Relaxed structures: R-3c IrF3(01-12) on Pnma Ca2Ge(001)

3 cells of IrF3(01-12) on 2 of Ca2Ge(001), with [2-1-10] along [010]; the film is strained by −1.3% and −4.9% in the plane and +1.4% along its normal. The learned potential PET-MAD placed the film on the substrate, for up to three pairs of terminations. DFT then relaxed up to 6 Å on each side of the interface, with the rest of the substrate held and the rest of the film rigid, and the same atoms of each slab alone.

The interface (40 Ca, 108 F, 20 Ge and 36 Ir atoms), relaxed in r2SCAN+rVV10:
204
Lattice="4.8228 0 0 0 15.2309 0 0 0 57.6" pbc="T T F"
Ca 3.617 3.532 6.939
Ca 3.617 11.148 6.939
Ge 1.203 1.95 7.597
Ca 1.197 6.615 7.597
Ge 1.203 9.566 7.597
Ca 1.197 14.23 7.597
Ca 3.615 1.082 9.099
Ca 3.615 8.698 9.099
Ge 3.609 5.694 9.222
Ge 3.609 13.31 9.222
Ca 1.204 3.701 9.989
Ca 1.204 11.317 9.989
Ca 1.208 7.516 11.268
Ca 1.208 15.131 11.268
Ge 3.617 1.931 11.947
Ge 3.617 9.546 11.947
Ca 3.617 4.983 12.188
Ca 3.617 12.598 12.188
Ca 1.206 2.633 13.561
Ca 1.206 10.248 13.561
Ge 1.206 5.685 13.802
Ge 1.206 13.3 13.802
Ca 3.617 0.141 14.479
Ca 3.617 7.756 14.479
Ca 3.617 3.948 15.769
Ca 3.617 11.564 15.769
Ge 1.206 1.877 16.447
Ge 1.206 9.493 16.447
Ca 1.206 6.44 16.687
Ca 1.206 14.056 16.687
Ca 3.617 1.175 18.061
Ca 3.617 8.79 18.061
Ge 3.617 5.738 18.302
Ge 3.617 13.354 18.302
Ca 1.206 3.667 18.979
Ca 1.206 11.283 18.979
Ca 1.206 7.475 20.269
Ca 1.206 15.09 20.269
Ge 3.617 1.931 20.946
Ge 3.617 9.546 20.946
Ca 3.617 4.983 21.187
Ca 3.617 12.598 21.187
Ca 1.206 2.633 22.56
Ca 1.206 10.248 22.56
Ge 1.206 5.685 22.801
Ge 1.206 13.3 22.801
Ca 3.601 7.63 23.564
Ca 3.693 0.208 24.047
Ca 3.494 12.185 24.648
Ca 3.553 3.756 24.852
Ge 1.225 8.949 25.394
Ca 1.162 6.029 25.509
Ge 1.131 2.022 25.627
F 3.773 14.045 25.891
Ge 1.048 11.143 26.117
Ge 3.552 6.322 26.959
Ca 0.49 13.782 27.591
Ca 3.382 1.311 27.899
Ca 0.936 3.81 28.123
Ca 3.371 11.008 28.174
Ca 1.022 7.955 28.276
F 3.582 4.015 28.604
F 3.859 8.989 28.754
F 2.079 12.643 28.974
F 1.487 15.2 29.007
F 2.284 2.341 29.614
F 1.547 9.882 29.607
Ir 3.128 14.244 29.828
F 1.371 4.778 30.031
Ir 0.543 1.473 30.124
F 2.329 7.329 30.059
Ir 0.583 11.685 30.083
Ir 3.104 3.926 30.642
Ir 0.572 6.508 30.657
Ir 3.149 9.073 30.689
F 4.704 13.413 30.714
F 3.764 0.57 30.839
F 4.732 2.987 31.244
F 3.937 10.846 31.162
F 3.792 5.615 31.39
F 4.768 8.241 31.417
F 1.485 1.271 32.489
F 2.343 3.779 32.474
F 2.333 8.967 32.494
F 1.451 11.417 32.452
F 2.472 13.955 32.462
F 1.653 6.368 32.611
F 3.916 1.863 33.578
F 0.024 4.406 33.594
F 3.94 6.958 33.617
F 4.82 9.505 33.582
F 3.921 12.038 33.56
F 0 14.571 33.551
Ir 0.763 1.031 34.275
Ir 3.175 3.564 34.296
Ir 0.771 6.114 34.322
Ir 3.175 8.668 34.306
Ir 0.757 11.213 34.27
Ir 3.163 13.739 34.261
F 2.426 0.209 34.987
F 1.499 2.748 34.991
F 2.426 5.286 34.987
F 1.499 7.825 34.991
F 2.426 10.363 34.987
F 1.499 12.902 34.991
F 4.752 0.835 36.124
F 3.996 3.371 36.125
F 4.752 5.912 36.124
F 3.996 8.448 36.125
F 4.752 10.989 36.124
F 3.996 13.525 36.125
F 2.421 1.461 37.255
F 1.497 3.995 37.259
F 2.421 6.538 37.255
F 1.497 9.072 37.259
F 2.421 11.615 37.255
F 1.497 14.149 37.259
Ir 0.756 0.627 37.947
Ir 3.167 3.166 37.947
Ir 0.756 5.704 37.947
Ir 3.167 8.243 37.947
Ir 0.756 10.781 37.947
Ir 3.167 13.32 37.947
F 0.014 2.336 38.633
F 3.91 4.875 38.636
F 0.014 7.413 38.633
F 3.91 9.952 38.636
F 0.014 12.49 38.633
F 3.91 15.029 38.636
F 1.585 0.42 39.77
F 2.34 2.961 39.77
F 1.585 5.497 39.77
F 2.34 8.038 39.77
F 1.585 10.574 39.77
F 2.34 13.115 39.77
F 3.908 1.045 40.904
F 0.009 3.587 40.9
F 3.908 6.122 40.904
F 0.009 8.664 40.9
F 3.908 11.199 40.904
F 0.009 13.741 40.9
Ir 0.756 0.215 41.592
Ir 3.168 2.753 41.593
Ir 0.756 5.292 41.592
Ir 3.168 7.83 41.593
Ir 0.756 10.369 41.592
Ir 3.168 12.907 41.593
F 1.499 1.924 42.282
F 2.426 4.462 42.278
F 1.499 7.001 42.282
F 2.426 9.539 42.278
F 1.499 12.078 42.282
F 2.426 14.616 42.278
F 4.752 0.01 43.415
F 3.996 2.547 43.416
F 4.752 5.087 43.415
F 3.996 7.624 43.416
F 4.752 10.164 43.415
F 3.996 12.701 43.416
F 2.421 0.637 44.546
F 1.497 3.171 44.55
F 2.421 5.714 44.546
F 1.497 8.248 44.55
F 2.421 10.791 44.546
F 1.497 13.325 44.55
Ir 3.171 2.34 45.248
Ir 0.756 4.88 45.243
Ir 3.171 7.417 45.248
Ir 0.756 9.957 45.243
Ir 3.171 12.494 45.248
Ir 0.756 15.034 45.243
F 0.019 1.511 45.936
F 3.912 4.052 45.939
F 0.019 6.588 45.936
F 3.912 9.128 45.939
F 0.019 11.665 45.936
F 3.912 14.206 45.939
F 2.328 2.128 47.068
F 1.556 4.678 47.067
F 2.328 7.205 47.068
F 1.556 9.755 47.067
F 2.328 12.282 47.068
F 1.556 14.832 47.067
F 3.823 0.196 48.216
F 4.761 2.739 48.216
F 3.823 5.273 48.216
F 4.761 7.816 48.216
F 3.823 10.35 48.216
F 4.761 12.893 48.216
Ir 3.067 1.919 48.918
Ir 0.667 4.447 48.909
Ir 3.067 6.996 48.918
Ir 0.667 9.524 48.909
Ir 3.067 12.073 48.918
Ir 0.667 14.601 48.909
F 1.419 1.064 49.682
F 2.297 3.606 49.656
F 1.419 6.141 49.682
F 2.297 8.683 49.656
F 1.419 11.218 49.682
F 2.297 13.76 49.656
F 4.665 4.117 50.603
F 4.665 9.194 50.603
F 4.665 14.271 50.603

The strained slab of R-3c IrF3(01-12) alone (108 F and 36 Ir atoms), relaxed in r2SCAN+rVV10:
144
Lattice="4.8228 0 0 0 15.2309 0 0 0 35.84" pbc="T T F"
F 3.953 4.231 7.092
F 3.952 9.308 7.092
F 3.952 14.385 7.093
F 2.367 2.182 8.034
F 1.515 4.728 8.048
F 2.366 7.259 8.035
F 1.515 9.804 8.048
F 2.366 12.336 8.034
F 1.515 14.882 8.048
Ir 0.735 1.319 8.79
Ir 3.14 3.866 8.789
Ir 0.735 6.395 8.79
Ir 3.14 8.944 8.789
Ir 0.735 11.472 8.79
Ir 3.14 14.02 8.789
F 3.884 0.485 9.5
F 4.788 3.016 9.51
F 3.884 5.562 9.501
F 4.788 8.093 9.509
F 3.883 10.64 9.501
F 4.787 13.169 9.509
F 1.481 1.105 10.631
F 2.239 3.623 10.635
F 1.48 6.182 10.631
F 2.239 8.7 10.635
F 1.48 11.259 10.631
F 2.239 13.777 10.635
F 3.786 1.733 11.761
F 4.719 4.275 11.758
F 3.786 6.81 11.761
F 4.72 9.352 11.758
F 3.787 11.887 11.761
F 4.72 14.429 11.759
Ir 0.633 0.91 12.445
Ir 3.048 3.446 12.449
Ir 0.633 5.987 12.445
Ir 3.048 8.523 12.449
Ir 0.633 11.064 12.445
Ir 3.048 13.6 12.449
F 2.307 0.081 13.139
F 1.381 2.62 13.142
F 2.307 5.158 13.139
F 1.381 7.697 13.142
F 2.307 10.235 13.139
F 1.381 12.774 13.142
F 4.633 0.707 14.276
F 3.877 3.243 14.277
F 4.633 5.784 14.276
F 3.877 8.32 14.277
F 4.633 10.861 14.276
F 3.877 13.397 14.277
F 2.302 1.333 15.406
F 1.378 3.867 15.411
F 2.302 6.41 15.406
F 1.378 8.944 15.411
F 2.302 11.487 15.406
F 1.378 14.021 15.411
Ir 0.638 0.499 16.099
Ir 3.049 3.038 16.099
Ir 0.638 5.576 16.099
Ir 3.049 8.115 16.099
Ir 0.638 10.653 16.099
Ir 3.049 13.192 16.099
F 4.719 2.208 16.784
F 3.792 4.747 16.788
F 4.719 7.285 16.784
F 3.792 9.824 16.788
F 4.719 12.362 16.784
F 3.792 14.901 16.788
F 1.466 0.292 17.922
F 2.222 2.833 17.921
F 1.466 5.369 17.922
F 2.222 7.91 17.921
F 1.466 10.446 17.922
F 2.222 12.987 17.921
F 3.79 0.917 19.056
F 4.713 3.459 19.052
F 3.79 5.994 19.056
F 4.713 8.537 19.052
F 3.79 11.071 19.056
F 4.713 13.613 19.052
Ir 0.637 0.087 19.744
Ir 3.049 2.625 19.744
Ir 0.637 5.164 19.744
Ir 3.049 7.702 19.744
Ir 0.637 10.241 19.744
Ir 3.049 12.779 19.744
F 1.381 1.796 20.433
F 2.307 4.334 20.43
F 1.381 6.873 20.433
F 2.307 9.411 20.43
F 1.381 11.95 20.433
F 2.307 14.488 20.43
F 3.877 2.419 21.567
F 4.633 4.959 21.567
F 3.877 7.496 21.567
F 4.633 10.036 21.567
F 3.877 12.573 21.567
F 4.633 15.113 21.567
F 2.302 0.509 22.697
F 1.378 3.043 22.701
F 2.302 5.586 22.697
F 1.378 8.12 22.701
F 2.302 10.663 22.697
F 1.378 13.197 22.701
Ir 3.053 2.212 23.399
Ir 0.638 4.752 23.394
Ir 3.053 7.289 23.399
Ir 0.638 9.829 23.394
Ir 3.053 12.366 23.399
Ir 0.638 14.906 23.394
F 4.723 1.383 24.087
F 3.793 3.924 24.091
F 4.723 6.46 24.087
F 3.793 9 24.091
F 4.723 11.537 24.087
F 3.793 14.078 24.091
F 2.21 2 25.219
F 1.438 4.55 25.219
F 2.21 7.077 25.219
F 1.438 9.627 25.219
F 2.21 12.154 25.219
F 1.438 14.704 25.219
F 3.705 0.068 26.368
F 4.642 2.611 26.368
F 3.705 5.145 26.368
F 4.642 7.688 26.368
F 3.705 10.222 26.368
F 4.642 12.765 26.368
Ir 2.948 1.791 27.07
Ir 0.549 4.319 27.06
Ir 2.948 6.868 27.07
Ir 0.549 9.396 27.06
Ir 2.948 11.945 27.07
Ir 0.549 14.473 27.06
F 1.301 0.936 27.833
F 2.179 3.478 27.808
F 1.301 6.013 27.833
F 2.179 8.555 27.808
F 1.301 11.09 27.833
F 2.179 13.632 27.808
F 4.547 3.989 28.755
F 4.547 9.066 28.755
F 4.547 14.143 28.755
